Relaxed surfaces of CaAgBi (Pnma)

Miller indices refer to the conventional cell with roughly a = 7.8 Å, b = 4.7 Å, c = 8.5 Å. A slab's termination, or an adsorbate's site, needn't be the most stable one. Unless it was free, the lattice is the bulk crystal's, which may come from another functional.

A (013) slab (20 Ag, 20 Bi and 20 Ca atoms), relaxed in r2SCAN+rVV10:
60
Lattice="7.8199 0 0 0 16.3644 0 0 0 25.6195" pbc="T T F"
Bi 1.958 4.35 7.306
Bi 1.952 12.532 7.306
Ca 0.006 1.723 7.907
Bi 6.056 7.559 7.887
Ca 3.904 9.905 7.907
Bi 5.674 15.741 7.887
Ag 1.146 7.015 8.138
Ag 2.764 15.197 8.138
Ag 7.108 4.844 8.243
Ag 4.621 13.026 8.243
Ca 3.896 1.992 8.53
Ca 0.014 10.174 8.53
Ca 3.811 5.864 9.68
Ca 0.099 14.046 9.68
Ag 1.35 3.525 10.022
Ag 2.56 11.707 10.022
Bi 1.739 0.538 10.331
Bi 2.171 8.72 10.331
Ag 6.389 0.554 10.437
Ag 5.341 8.736 10.437
Bi 5.927 3.488 10.493
Bi 5.803 11.67 10.493
Ca 7.645 6.396 10.844
Ca 4.085 14.578 10.844
Bi 1.967 4.699 12.53
Bi 1.943 12.881 12.53
Ca 3.763 1.95 12.583
Ca 0.147 10.132 12.583
Ag 4.886 5.046 12.798
Ag 2.934 7.389 12.822
Ag 6.844 13.228 12.798
Ag 0.976 15.571 12.822
Ca 7.673 2.303 13.036
Ca 4.057 10.485 13.036
Bi 5.853 7.736 13.09
Bi 5.877 15.918 13.09
Ca 0.175 6.038 14.776
Ca 3.735 14.221 14.776
Bi 2.017 0.765 15.126
Bi 1.893 8.947 15.126
Ag 2.479 3.699 15.182
Ag 1.431 11.881 15.182
Bi 5.649 3.714 15.289
Bi 6.081 11.897 15.289
Ag 5.26 0.728 15.597
Ag 6.47 8.91 15.597
Ca 4.009 6.571 15.94
Ca 7.721 14.753 15.94
Ca 7.806 2.261 17.09
Ca 3.924 10.443 17.09
Ag 0.711 7.591 17.377
Ag 3.199 15.773 17.377
Ag 6.674 5.42 17.481
Ag 5.056 13.602 17.481
Ca 3.916 2.53 17.712
Bi 1.764 4.876 17.733
Ca 7.814 10.712 17.712
Bi 2.146 13.058 17.733
Bi 5.862 8.085 18.313
Bi 5.868 16.267 18.313
